Relaxed structures: P4/nmm Ta2Se(001) on Fm-3m Al(111)

3 cells of Ta2Se(001) on 5 of Al(111), with [110] along [1-21]; the film is strained by +2.3% and −1.5% in the plane and +0.1% along its normal. The learned potential PET-MAD placed the film on the substrate, for up to three pairs of terminations. DFT then relaxed up to 6 Å on each side of the interface, with the rest of the substrate held and the rest of the film rigid, and the same atoms of each slab alone.

The interface (30 Al, 12 Se and 24 Ta atoms), relaxed in r2SCAN+rVV10:
66
Lattice="0 4.8717 0 -7.0317 -2.4359 0 0 0 44.8" pbc="T T F"
Al -5.627 -1.633 6.686
Al -4.221 0.803 6.686
Al -1.408 0.803 6.686
Al -2.814 3.239 6.686
Al -0.002 3.239 6.686
Al -7.03 -0.816 9.004
Al -4.217 -0.816 9.004
Al -5.624 1.62 9.004
Al -2.811 1.62 9.004
Al -1.405 4.056 9.004
Al -5.625 0 11.3
Al -2.813 0 11.3
Al 0 0 11.3
Al -4.219 2.436 11.3
Al -1.406 2.436 11.3
Al -5.625 -1.624 13.597
Al -4.219 0.812 13.597
Al -1.406 0.812 13.597
Al -2.813 3.248 13.597
Al 0 3.248 13.597
Al -4.226 -0.822 15.946
Al -5.628 1.615 15.945
Al -2.815 1.622 15.948
Al -0.006 1.621 15.944
Al -1.41 4.059 15.944
Al -2.826 -0.014 18.238
Al -7.005 2.423 18.247
Al -5.619 -0.013 18.27
Al -4.213 2.422 18.267
Al -1.398 2.427 18.255
Se -6.064 -0.03 21.114
Se -1.383 -0.038 21.119
Se -3.737 2.403 21.116
Ta -3.725 -0.033 22.324
Ta -6.075 2.404 22.325
Ta -1.384 2.401 22.3
Ta -6.071 -0.031 23.963
Ta -1.385 -0.033 23.961
Ta -3.729 2.403 23.963
Ta -3.728 -0.032 25.479
Ta -6.072 2.404 25.479
Ta -1.384 2.404 25.479
Ta -6.072 -0.031 27.102
Ta -1.384 -0.031 27.102
Ta -3.728 2.405 27.102
Se -3.729 -0.035 28.314
Se -6.073 2.401 28.314
Se -1.386 2.401 28.314
Se -6.072 -0.034 31.108
Se -1.385 -0.034 31.108
Se -3.728 2.402 31.108
Ta -3.726 -0.031 32.319
Ta -6.07 2.405 32.319
Ta -1.383 2.405 32.319
Ta -6.071 -0.031 33.942
Ta -1.383 -0.031 33.942
Ta -3.727 2.405 33.942
Ta -3.727 -0.031 35.459
Ta -6.071 2.404 35.459
Ta -1.383 2.405 35.459
Ta -6.075 -0.035 37.057
Ta -1.387 -0.035 37.057
Ta -3.731 2.401 37.057
Se -3.731 -0.031 38.263
Se -6.075 2.405 38.263
Se -1.387 2.405 38.263

The strained slab of P4/nmm Ta2Se(001) alone (12 Se and 24 Ta atoms), relaxed in r2SCAN+rVV10:
36
Lattice="0 4.8717 0 -7.0317 -2.4359 0 0 0 30.24" pbc="T T F"
Se -6.072 -0.021 6.557
Se -1.384 -0.021 6.557
Se -3.728 2.415 6.557
Ta -3.727 -0.02 7.768
Ta -6.071 2.416 7.768
Ta -1.384 2.415 7.768
Ta -6.071 -0.021 9.382
Ta -1.383 -0.021 9.382
Ta -3.727 2.415 9.382
Ta -3.727 -0.021 10.89
Ta -6.071 2.415 10.89
Ta -1.383 2.415 10.89
Ta -6.071 -0.02 12.513
Ta -1.383 -0.021 12.513
Ta -3.727 2.415 12.513
Se -3.729 -0.024 13.725
Se -6.072 2.412 13.725
Se -1.385 2.412 13.725
Se -6.071 -0.023 16.518
Se -1.384 -0.023 16.518
Se -3.728 2.413 16.518
Ta -3.725 -0.02 17.73
Ta -6.069 2.416 17.73
Ta -1.382 2.416 17.73
Ta -6.071 -0.02 19.353
Ta -1.383 -0.02 19.353
Ta -3.726 2.415 19.353
Ta -3.726 -0.02 20.87
Ta -6.07 2.415 20.87
Ta -1.383 2.415 20.87
Ta -6.074 -0.024 22.468
Ta -1.386 -0.024 22.468
Ta -3.73 2.412 22.468
Se -3.73 -0.02 23.674
Se -6.074 2.416 23.674
Se -1.387 2.416 23.674
